Relaxed structures from a DFT study of these cases:
- N on O's site with added H near the interface of amorphous HfO2 on amorphous InGaZn4O7
- N on O's site near the interface of amorphous HfO2 on amorphous InGaZn4O7

They can include metastable forms and reference structures, such as a clean host or a free molecule. Learned potentials proposed many of the starting structures, and made any amorphous part.

A periodic cell (Ga11Hf40In11NO156Zn44, charge +1), relaxed in r2SCAN:
263
Lattice="11 0 0 0 11 0 0 0 26.5684" pbc="T T T"
O 4.398 8.618 0.144
O 10.959 7.113 0.553
O 2.961 6.473 0.667
In 1.481 2.505 0.852
O 6.789 8.964 0.903
O 9.724 9.491 0.871
Zn 0.163 10.778 1.046
Zn 7.349 7.1 1.108
O 6.183 5.54 1.313
Zn 5.909 1.792 1.436
Zn 2.864 8.361 1.449
O 1.303 4.468 1.481
O 1.871 9.961 1.469
O 5.181 10.974 1.53
In 7.998 10.509 1.58
O 10.868 1.561 2.02
Zn 4.43 5.995 1.966
Zn 3.334 0.045 2.155
Zn 10.172 7.918 2.177
O 7.804 1.435 2.309
O 2.633 1.844 2.48
Zn 5.552 9.127 2.486
O 5.412 3.232 2.604
O 8.914 4.113 2.668
Zn 6.942 4.358 2.679
Ga 9.309 2.348 2.765
O 8.43 7.241 2.781
O 4.256 7.789 2.866
Zn 1.475 5.158 3.23
O 3.457 5.409 3.616
O 7.055 9.941 3.574
Zn 0.991 1.818 3.718
In 3.734 3.198 3.739
O 0.114 6.481 3.659
O 10.269 9.148 3.906
O 3.982 10.55 4.011
In 9.056 5.691 4.116
Zn 5.78 0.201 4.375
O 1.721 3.505 4.448
Zn 8.209 8.66 4.434
O 9.964 1.851 4.504
O 7.104 4.862 4.615
Ga 3.645 7.048 4.573
O 2.195 8.321 4.566
Zn 10.145 10.914 4.702
Ga 0.407 7.928 4.771
O 5.021 2.025 5.032
O 1.271 0.272 5.092
Ga 2.732 10.001 5.169
Zn 6.357 3.335 5.411
O 8.275 7.178 5.669
O 5.046 7.356 5.722
Zn 1.039 4.654 5.926
O 10.043 4.93 5.867
Zn 9.568 3.032 6.083
Zn 6.533 6.122 6.08
O 8.901 10.369 6.091
O 2.353 6.056 6.295
O 5.993 10.803 6.384
Ga 1.184 1.31 6.648
O 0.084 7.915 6.578
O 7.77 2.38 6.706
Zn 4.674 1.278 6.769
Zn 5.349 8.948 6.768
Ga 7.68 0.457 6.916
O 0.447 2.947 6.929
O 5.375 4.473 6.858
O 3.266 9.451 6.891
In 9.467 6.547 7.319
O 2.857 1.095 7.412
Zn 3.717 5.244 7.43
Zn 10.17 9.529 7.362
Zn 1.983 7.609 7.559
O 0.137 0.225 7.722
O 7.633 5.511 7.976
In 6.668 3.596 8.327
O 6.337 8.306 8.382
O 5.256 2.001 8.505
Ga 2.632 10.399 8.471
O 7.693 0.21 8.726
Zn 0.664 3.864 8.71
O 10.697 5.55 8.731
O 2.63 4.096 8.831
O 3.551 6.846 8.834
O 9.396 8.361 8.767
O 1.481 8.991 8.902
Zn 3.295 2.297 9.164
Ga 0.221 0.896 9.447
Zn 4.626 8.331 9.484
Zn 5.754 0.461 9.555
In 6.698 6.405 9.615
O 4.186 10.216 9.585
O 2.014 0.708 9.829
O 10.7 2.58 9.812
In 7.692 9.297 9.819
O 5.373 4.805 10.114
O 7.464 3.079 10.306
In 10.907 8.921 10.327
Zn 8.312 1.305 10.394
In 3.338 5.461 10.399
Ga 10.226 5.885 10.443
O 10.056 10.87 10.391
O 8.384 6.096 10.892
O 6.024 7.931 10.907
O 4.03 1.99 11.002
Zn 5.632 3.085 11.121
O 6.899 10.983 11.081
O 0.42 7.091 11.165
O 8.883 8.836 11.539
In 3.287 10.943 11.52
Zn 8.341 4.245 11.667
O 10.353 4.535 11.724
Zn 10.758 2.631 11.769
O 2.328 4.54 11.943
O 1.533 9.787 11.941
O 3.652 6.875 12.124
Zn 2.012 7.95 12.153
O 9.07 1.622 12.314
Zn 9.332 10.621 12.253
Zn 2.763 2.669 12.353
Zn 8.191 7.333 12.566
Ga 5.128 7.914 12.62
O 4.689 9.73 12.575
Zn 6.306 10.877 12.929
O 1.02 1.865 12.976
O 5.736 3.024 13.109
Zn 0.173 5.636 13.104
O 3.59 0.911 13.527
O 6.433 6.866 13.488
O 8.163 4.176 13.615
Zn 2.939 5.408 13.568
Zn 1.019 10.928 13.698
N 6.441 1.801 13.758
O 1.388 7.087 13.785
Ga 8.289 2.329 13.902
O 9.546 6.691 13.891
O 10.19 10.014 13.872
O 7.124 9.611 14.236
O 2.986 3.359 14.274
Zn 6.376 4.87 14.257
Zn 10.732 8.189 14.346
Zn 4.036 10.239 14.58
O 10.913 4.31 14.673
O 4.485 8.252 14.744
Hf 4.649 2.18 14.797
Hf 1.169 2.774 14.947
O 2.113 9.754 14.906
O 9.308 1.541 15.206
Hf 9.265 5.289 15.424
O 3.05 5.836 15.445
Hf 8.709 10.347 15.351
Hf 2.538 7.796 15.496
Hf 6.475 7.847 15.544
O 0.994 0.955 15.617
O 7.304 5.953 15.718
O 5.225 3.941 15.806
O 4.692 0.663 16.109
O 8.45 8.383 16.092
O 0.601 7.944 16.157
O 8.213 3.772 16.262
O 7.477 0.496 16.488
O 10.229 10.043 16.601
O 1.937 3.354 16.762
Hf 1.282 10.368 16.894
O 5.305 6.567 17.018
O 5.872 9.096 17.034
Hf 3.401 4.76 17.123
O 9.81 6.073 17.185
O 2.87 8.835 17.24
Hf 8.718 2.045 17.253
Hf 6.634 4.738 17.423
Hf 10.066 8.093 17.477
Hf 5.852 0.073 17.702
O 1.97 0.756 18.095
O 10.269 3.551 18.065
Hf 4.46 7.951 18.228
O 10.189 1.058 18.284
O 2.964 6.284 18.338
O 7.256 2.914 18.356
O 4.881 4.195 18.399
Hf 0.927 2.368 18.508
O 0.292 9.45 18.656
O 7.671 5.839 18.771
O 8.712 8.71 18.909
O 7.556 0.373 18.95
O 4.764 9.883 19.01
O 5.104 1.492 19.212
O 2.315 3.851 19.211
Hf 9.567 5.131 19.212
O 0.313 6.905 19.355
Hf 9.393 10.63 19.579
O 5.629 7.421 19.843
Hf 4.179 3.236 20.077
Hf 1.832 5.694 20.132
Hf 7.22 2.016 20.342
Hf 7.659 7.715 20.312
O 8.661 3.665 20.395
Hf 1.069 8.783 20.378
O 0.647 2.022 20.505
O 2.762 7.594 20.641
O 2.4 10.334 20.561
Hf 4.358 10.988 20.582
O 10.957 4.696 20.737
O 9.005 1.148 20.845
O 8.992 6.435 20.939
O 5.89 3.448 21.087
O 10.892 10.363 21.067
O 3.341 1.699 21.182
O 3.577 5 21.191
O 8.364 9.537 21.282
O 6.185 0.523 21.419
Hf 10.038 2.762 21.572
Hf 4.691 7.401 21.691
Hf 1.586 0.733 21.846
O 4.706 9.466 21.919
O 10.964 8.003 22.067
O 6.712 8.008 22.167
O 1.41 5.949 22.321
Hf 10.209 5.922 22.497
O 5.747 5.9 22.647
O 7.834 2.539 22.65
Hf 6.597 10.057 22.734
O 10.846 1.173 22.943
Hf 9.893 9.876 22.858
O 1.733 3.26 22.955
Hf 6.541 4.081 22.971
O 1.647 9.736 23.013
Hf 2.96 4.682 23.149
O 10.302 3.961 23.205
O 8.275 5.498 23.436
O 3.571 7.285 23.376
Hf 1.546 7.725 23.468
O 4.63 3.486 23.631
O 8.291 10.899 23.564
O 2.375 1.001 23.786
O 8.844 8.269 23.781
Hf 7.11 7.085 24.105
O 5.731 0.595 24.224
Hf 0.545 2.477 24.496
O 10.962 6.728 24.474
O 6.061 8.895 24.512
Hf 7.756 1.517 24.66
O 10.787 9.679 24.743
Hf 4.069 1.891 24.859
Zn 9.142 4.15 24.905
O 2.462 5.674 24.868
O 7.188 3.588 24.965
Hf 1.853 10.437 25.012
O 9.546 2.103 25.1
O 5.602 6.118 25.26
O 2.151 8.416 25.291
Hf 3.912 7.161 25.485
O 2.405 2.918 25.591
Hf 9.856 8.102 25.649
O 10.986 4.111 25.742
O 3.673 0.035 25.773
O 8.197 6.997 25.91
O 0.82 0.887 26.049
Hf 5.565 10.185 26.069
O 7.291 0.392 26.315
Zn 5.915 4.402 26.263
O 5.126 2.602 26.383
Hf 1.1 5.637 26.417

A periodic cell (Ga11Hf40In11NO156Zn44, charge +1), relaxed in r2SCAN:
263
Lattice="11 0 0 0 11 0 0 0 26.5684" pbc="T T T"
O 4.397 8.596 0.113
O 10.938 7.108 0.545
O 2.95 6.458 0.652
In 1.474 2.512 0.841
O 6.762 8.956 0.922
O 9.713 9.485 0.88
Zn 0.139 10.788 1.049
Zn 7.333 7.098 1.111
O 6.17 5.536 1.304
Zn 5.882 1.786 1.445
Zn 2.869 8.36 1.441
O 1.884 9.972 1.356
O 1.27 4.472 1.474
O 5.167 10.967 1.503
In 7.978 10.501 1.583
O 10.852 1.568 2.019
Zn 4.423 6.001 1.976
Zn 3.321 0.051 2.134
Zn 10.154 7.912 2.183
O 7.795 1.441 2.27
O 2.619 1.846 2.47
Zn 5.524 9.137 2.514
O 5.379 3.24 2.58
O 8.886 4.12 2.674
Zn 6.91 4.357 2.699
Ga 9.288 2.356 2.764
O 8.41 7.245 2.785
O 4.22 7.794 2.868
Zn 1.457 5.17 3.222
O 3.44 5.407 3.602
O 7.033 9.956 3.584
Zn 0.972 1.826 3.714
In 3.722 3.199 3.749
O 0.099 6.509 3.654
O 10.237 9.173 3.925
O 3.97 10.573 3.996
In 9.033 5.698 4.125
Zn 5.765 0.206 4.42
O 1.701 3.513 4.435
Zn 8.184 8.67 4.44
O 9.934 1.873 4.509
O 7.078 4.871 4.627
Ga 3.59 7.032 4.61
O 2.172 8.36 4.561
Zn 10.105 10.941 4.727
Ga 0.389 7.955 4.778
O 5.019 2.049 5.047
O 1.258 0.299 5.094
Ga 2.725 10.031 5.17
Zn 6.356 3.355 5.485
O 8.262 7.193 5.674
O 5.026 7.378 5.712
Zn 1.034 4.678 5.909
O 10.034 4.951 5.87
Zn 9.548 3.053 6.107
Zn 6.508 6.145 6.088
O 8.868 10.413 6.128
O 2.362 6.09 6.215
O 5.975 10.825 6.418
Ga 1.179 1.344 6.649
O 0.085 7.944 6.591
Zn 4.675 1.312 6.798
O 7.754 2.413 6.763
Zn 5.3 8.949 6.827
O 0.45 2.988 6.932
O 5.348 4.496 6.888
O 3.256 9.493 6.896
Ga 7.649 0.493 6.974
In 9.456 6.57 7.327
O 2.85 1.135 7.415
Zn 3.712 5.332 7.434
Zn 10.165 9.57 7.359
Zn 1.989 7.678 7.551
O 0.103 0.287 7.72
O 7.623 5.532 7.985
In 6.598 3.659 8.424
O 6.259 8.332 8.426
O 5.23 2.035 8.538
Ga 2.663 10.462 8.493
Zn 0.621 3.901 8.713
O 10.684 5.595 8.741
O 3.492 6.883 8.744
O 7.647 0.266 8.798
O 9.353 8.412 8.752
O 2.579 4.164 8.908
O 1.468 9.089 8.895
Zn 3.296 2.377 9.201
Ga 0.236 0.943 9.445
In 6.745 6.49 9.615
Zn 4.553 8.307 9.648
O 4.199 10.252 9.637
Zn 5.743 0.562 9.676
O 2.036 0.795 9.838
O 10.649 2.612 9.815
In 7.667 9.368 9.847
O 5.358 4.931 10.09
In 10.876 8.967 10.277
O 7.385 3.132 10.431
In 3.295 5.553 10.407
O 10.07 10.937 10.403
Zn 8.293 1.375 10.467
Ga 10.283 5.942 10.478
O 8.441 6.11 10.897
O 6.241 8.054 10.945
O 4.034 2.143 11.041
O 0.508 7.162 11.084
O 6.904 0.088 11.208
Zn 5.56 3.354 11.338
In 3.353 0.016 11.535
O 3.717 7.348 11.545
O 8.961 8.899 11.52
Zn 8.461 4.267 11.653
O 10.5 4.575 11.723
Zn 10.772 2.634 11.765
O 1.563 9.922 11.983
Zn 2.019 8.055 12.11
O 2.5 4.705 12.193
Zn 9.397 10.657 12.268
O 9.111 1.629 12.401
Zn 2.757 2.673 12.456
Zn 8.211 7.417 12.528
Ga 5.162 7.99 12.561
O 4.763 9.794 12.641
O 1.014 1.881 13
Zn 0.694 5.438 13.04
Zn 6.442 10.814 13.078
O 5.241 3.763 13.266
O 3.854 0.995 13.434
O 6.438 6.899 13.384
O 8.229 4.104 13.577
O 1.445 7.146 13.724
Zn 1.047 10.862 13.705
Zn 3.518 4.892 13.862
O 9.453 6.722 13.899
O 10.155 9.962 13.929
Ga 8.457 2.315 14.043
Zn 6.502 5.012 13.969
O 7.19 9.374 14.227
Zn 10.758 8.076 14.275
N 6.886 1.307 14.534
O 2.873 3.116 14.497
O 10.979 4.399 14.614
Zn 4.047 10.255 14.552
O 4.488 8.125 14.657
Hf 4.762 2.218 14.798
O 2.205 9.688 14.868
Hf 0.948 2.652 15.036
Hf 9.275 5.272 15.316
O 9.708 1.879 15.356
Hf 2.568 7.703 15.408
Hf 8.72 10.15 15.364
O 3.063 5.735 15.517
Hf 6.461 7.782 15.489
O 1.075 0.773 15.567
O 7.229 5.872 15.605
O 7.318 0.741 15.904
O 4.624 0.641 16.072
O 5.021 3.774 16.113
O 0.619 7.959 16.123
O 8.456 8.293 16.143
O 8.167 3.784 16.26
O 10.19 10.001 16.669
O 1.726 3.309 16.828
O 5.887 9.139 16.934
Hf 1.323 10.271 16.882
O 5.364 6.593 17.016
O 9.811 5.991 17.127
Hf 3.321 4.609 17.209
O 2.891 8.767 17.185
Hf 8.808 2.123 17.302
Hf 6.595 4.747 17.392
Hf 10.129 7.977 17.492
Hf 5.795 0.071 17.606
O 2.016 0.682 18.089
O 10.312 1.007 18.236
O 10.194 3.479 18.157
Hf 4.455 7.917 18.186
O 7.723 0.386 18.383
O 7.279 2.97 18.376
O 2.973 6.253 18.36
Hf 0.941 2.272 18.527
O 4.88 4.295 18.541
O 0.338 9.378 18.658
O 7.668 5.879 18.751
O 8.747 8.673 18.883
O 4.738 9.914 18.913
O 5.173 1.503 19.185
O 2.327 3.828 19.197
Hf 9.543 5.139 19.212
O 0.247 6.819 19.273
Hf 9.435 10.586 19.458
O 5.611 7.46 19.827
Hf 4.176 3.267 20.119
Hf 1.809 5.679 20.119
Hf 7.177 2.083 20.284
Hf 7.659 7.702 20.277
Hf 1.086 8.8 20.407
O 0.645 2.012 20.529
O 8.603 3.724 20.458
Hf 4.37 10.982 20.532
O 8.953 1.168 20.626
O 2.406 10.325 20.573
O 10.94 4.672 20.734
O 2.728 7.568 20.661
O 8.984 6.434 20.945
O 10.87 10.371 21.022
O 5.887 3.431 21.129
O 3.36 1.668 21.17
O 3.554 4.982 21.206
O 8.358 9.545 21.216
O 6.245 0.471 21.286
Hf 9.991 2.738 21.551
Hf 4.699 7.39 21.682
Hf 1.587 0.734 21.856
O 4.712 9.47 21.874
O 10.965 7.979 22.039
O 6.718 8.006 22.144
O 1.395 5.916 22.321
Hf 10.197 5.895 22.495
O 7.851 2.508 22.63
O 5.772 5.89 22.613
Hf 6.617 10.053 22.678
Hf 9.914 9.855 22.837
O 10.812 1.147 22.916
O 1.73 3.207 22.93
Hf 6.567 4.076 22.988
O 1.589 9.719 23.001
O 10.295 3.927 23.187
Hf 2.933 4.643 23.158
O 3.578 7.284 23.366
O 8.28 5.477 23.456
Hf 1.546 7.696 23.454
O 8.304 10.883 23.518
O 4.63 3.489 23.626
O 8.856 8.252 23.75
O 2.348 0.973 23.794
Hf 7.112 7.091 24.089
O 5.742 0.604 24.16
Hf 0.531 2.447 24.484
O 10.954 6.721 24.464
O 6.077 8.897 24.48
Hf 7.755 1.481 24.643
Hf 4.073 1.877 24.843
O 10.764 9.69 24.75
Zn 9.147 4.12 24.906
O 2.443 5.668 24.851
O 7.193 3.556 24.962
Hf 1.841 10.416 25.037
O 9.545 2.08 25.094
O 5.603 6.095 25.23
O 2.139 8.391 25.275
Hf 3.908 7.132 25.474
O 2.406 2.909 25.568
Hf 9.849 8.103 25.643
O 3.689 0.015 25.735
O 10.992 4.096 25.723
O 8.175 7.028 25.903
O 0.815 0.889 26.048
Hf 5.567 10.159 26.054
O 7.3 0.341 26.278
Zn 5.915 4.386 26.263
O 5.129 2.579 26.364
Hf 1.086 5.638 26.411

A periodic cell (Ga11Hf40In11NO156Zn44, charge +2, net moment 1 μB), relaxed in r2SCAN:
263
Lattice="11 0 0 0 11 0 0 0 26.5684" pbc="T T T"
O 4.404 8.598 0.101
O 10.937 7.109 0.553
O 2.947 6.469 0.658
In 1.43 2.527 0.849
O 6.742 8.957 0.944
O 9.705 9.478 0.895
Zn 0.108 10.801 1.038
Zn 7.335 7.109 1.128
O 1.898 10.003 1.191
O 6.16 5.554 1.316
Zn 5.909 1.78 1.449
Zn 2.868 8.38 1.433
O 1.261 4.486 1.478
O 5.167 10.986 1.481
In 7.976 10.483 1.614
O 10.825 1.565 2.018
Zn 4.41 6.015 1.99
Zn 3.31 0.068 2.09
Zn 10.144 7.904 2.198
O 7.775 1.438 2.274
O 2.595 1.845 2.462
O 5.342 3.252 2.52
Zn 5.507 9.139 2.539
O 8.859 4.122 2.676
Zn 6.885 4.359 2.712
Ga 9.266 2.36 2.777
O 8.397 7.251 2.794
O 4.188 7.807 2.865
Zn 1.443 5.181 3.229
O 3.434 5.406 3.603
O 7.016 9.958 3.592
Zn 0.954 1.832 3.717
In 3.702 3.202 3.737
O 0.083 6.517 3.653
O 10.227 9.181 3.926
O 3.949 10.577 3.956
In 9.013 5.704 4.132
Zn 5.741 0.213 4.417
O 1.686 3.519 4.426
O 9.921 1.877 4.512
O 2.155 8.37 4.546
Zn 8.179 8.7 4.488
O 7.049 4.874 4.621
Ga 3.561 7.027 4.628
Zn 10.105 10.945 4.74
Ga 0.376 7.96 4.782
O 5.011 2.066 5.022
O 1.249 0.306 5.087
Ga 2.718 10.038 5.155
Zn 6.353 3.358 5.51
O 8.245 7.191 5.68
O 5.018 7.391 5.698
Zn 1.022 4.685 5.907
O 10.021 4.955 5.867
Zn 9.541 3.058 6.117
Zn 6.489 6.152 6.093
O 8.845 10.394 6.116
O 2.36 6.1 6.197
O 5.958 10.838 6.406
Ga 1.171 1.352 6.644
O 0.075 7.945 6.593
Zn 4.665 1.331 6.787
O 7.746 2.412 6.756
Zn 5.286 8.954 6.826
O 0.446 2.999 6.927
O 5.338 4.504 6.89
O 3.249 9.503 6.881
Ga 7.638 0.492 6.966
In 9.445 6.573 7.332
O 2.843 1.142 7.401
Zn 3.697 5.333 7.438
Zn 10.159 9.575 7.361
Zn 1.975 7.686 7.554
O 0.073 0.307 7.703
O 7.614 5.534 7.984
In 6.583 3.669 8.436
O 6.248 8.335 8.421
O 5.22 2.042 8.53
Ga 2.661 10.471 8.484
Zn 0.615 3.906 8.714
O 10.682 5.602 8.739
O 3.474 6.889 8.737
O 9.343 8.415 8.748
O 7.637 0.269 8.789
O 2.574 4.171 8.903
O 1.451 9.109 8.878
Zn 3.287 2.383 9.199
Ga 0.228 0.948 9.433
In 6.744 6.495 9.616
Zn 4.545 8.31 9.641
O 4.193 10.257 9.629
Zn 5.738 0.567 9.666
O 2.029 0.802 9.824
O 10.644 2.616 9.813
In 7.661 9.374 9.844
O 5.354 4.935 10.088
In 10.868 8.971 10.271
O 7.381 3.136 10.434
In 3.289 5.558 10.406
O 10.062 10.941 10.391
Zn 8.29 1.381 10.461
Ga 10.284 5.947 10.478
O 8.442 6.113 10.896
O 6.243 8.06 10.941
O 4.029 2.147 11.038
O 0.51 7.171 11.079
O 6.899 0.097 11.203
Zn 5.557 3.357 11.34
In 3.353 0.023 11.528
O 3.715 7.357 11.533
O 8.957 8.906 11.517
Zn 8.465 4.269 11.652
O 10.505 4.58 11.723
Zn 10.78 2.638 11.761
O 1.566 9.935 11.982
Zn 2.018 8.066 12.104
O 2.508 4.711 12.2
Zn 9.399 10.665 12.257
O 9.116 1.636 12.395
Zn 2.762 2.68 12.46
Zn 8.208 7.419 12.522
Ga 5.161 7.994 12.549
O 4.757 9.796 12.639
O 1.019 1.893 13.006
Zn 0.703 5.439 13.038
Zn 6.439 10.816 13.069
O 5.248 3.764 13.269
O 3.869 1.004 13.432
O 6.43 6.902 13.38
O 8.24 4.112 13.58
O 1.444 7.154 13.72
Zn 1.05 10.874 13.702
Zn 3.525 4.897 13.868
O 9.448 6.732 13.899
O 10.158 9.971 13.92
Ga 8.466 2.32 14.035
Zn 6.511 5.016 13.963
O 7.176 9.373 14.224
Zn 10.758 8.085 14.255
N 6.903 1.305 14.541
O 2.883 3.121 14.511
Zn 4.048 10.259 14.546
O 10.991 4.414 14.623
O 4.481 8.128 14.664
Hf 4.771 2.222 14.797
O 2.208 9.699 14.872
Hf 0.954 2.662 15.04
Hf 9.284 5.283 15.316
Hf 8.713 10.155 15.341
O 9.717 1.9 15.354
Hf 2.562 7.708 15.402
O 3.062 5.74 15.525
Hf 6.452 7.782 15.48
O 1.071 0.782 15.571
O 7.232 5.879 15.603
O 7.332 0.745 15.918
O 4.629 0.645 16.075
O 5.034 3.783 16.114
O 0.607 7.991 16.116
O 8.452 8.301 16.136
O 8.18 3.802 16.268
O 10.164 10.03 16.67
O 1.732 3.306 16.843
O 5.884 9.137 16.934
Hf 1.31 10.271 16.871
O 5.366 6.588 17.02
O 9.818 6.003 17.14
Hf 3.328 4.603 17.205
O 2.88 8.756 17.191
Hf 8.815 2.126 17.284
Hf 6.595 4.753 17.383
Hf 10.104 7.995 17.471
Hf 5.79 0.064 17.605
O 2.003 0.672 18.097
O 10.202 3.483 18.152
Hf 4.451 7.915 18.18
O 10.296 1.019 18.26
O 7.704 0.406 18.433
O 7.273 2.967 18.353
O 2.976 6.239 18.368
Hf 0.944 2.267 18.537
O 4.885 4.286 18.547
O 0.314 9.387 18.649
O 7.676 5.881 18.772
O 8.741 8.668 18.892
O 4.732 9.907 18.913
O 5.16 1.494 19.186
O 2.335 3.808 19.219
Hf 9.55 5.124 19.216
O 0.276 6.839 19.314
Hf 9.435 10.58 19.464
O 5.613 7.448 19.822
Hf 4.183 3.248 20.115
Hf 1.829 5.67 20.118
Hf 7.185 2.047 20.227
Hf 7.663 7.66 20.264
O 8.601 3.69 20.448
Hf 1.075 8.765 20.378
O 0.646 1.996 20.548
Hf 4.369 10.962 20.538
O 2.409 10.292 20.585
O 8.946 1.141 20.662
O 10.945 4.663 20.736
O 2.738 7.562 20.669
O 8.982 6.402 20.979
O 10.878 10.35 21.028
O 5.907 3.385 21.127
O 3.361 1.646 21.185
O 3.593 4.997 21.198
O 8.364 9.525 21.234
O 6.254 0.454 21.278
Hf 9.985 2.714 21.558
Hf 4.708 7.372 21.669
Hf 1.587 0.699 21.855
O 4.728 9.448 21.879
O 10.98 7.967 22.041
O 6.728 7.976 22.134
O 1.41 5.908 22.324
Hf 10.235 5.883 22.496
O 5.805 5.867 22.612
Hf 6.657 10.02 22.637
O 7.899 2.508 22.688
Hf 9.942 9.821 22.845
O 10.83 1.149 22.938
O 1.801 3.23 22.983
Hf 6.569 4.044 22.965
O 1.571 9.726 23.04
O 10.342 3.913 23.184
Hf 2.989 4.685 23.159
O 3.59 7.235 23.363
Hf 1.564 7.699 23.449
O 8.297 5.409 23.529
O 8.326 10.848 23.535
O 4.658 3.482 23.629
O 8.884 8.201 23.735
O 2.358 0.961 23.81
Hf 7.122 7.08 24.086
O 5.764 0.624 24.163
Hf 0.578 2.453 24.477
O 10.984 6.712 24.473
O 6.113 8.894 24.469
Hf 7.756 1.429 24.642
Hf 4.057 1.852 24.788
O 10.759 9.681 24.78
Zn 9.158 4.084 24.87
O 2.472 5.64 24.875
O 7.169 3.51 25.005
O 9.537 2.133 25.108
Hf 1.844 10.405 25.096
O 5.613 6.09 25.227
O 2.156 8.374 25.27
Hf 3.911 7.122 25.483
O 2.466 2.868 25.621
O 3.718 0.022 25.724
O 0.029 4.08 25.721
Hf 9.853 8.088 25.653
O 8.161 7.042 25.913
O 0.785 0.908 26.032
Hf 5.587 10.144 26.049
O 7.328 0.311 26.286
O 5.229 2.599 26.337
Zn 5.938 4.432 26.279
Hf 1.095 5.648 26.414
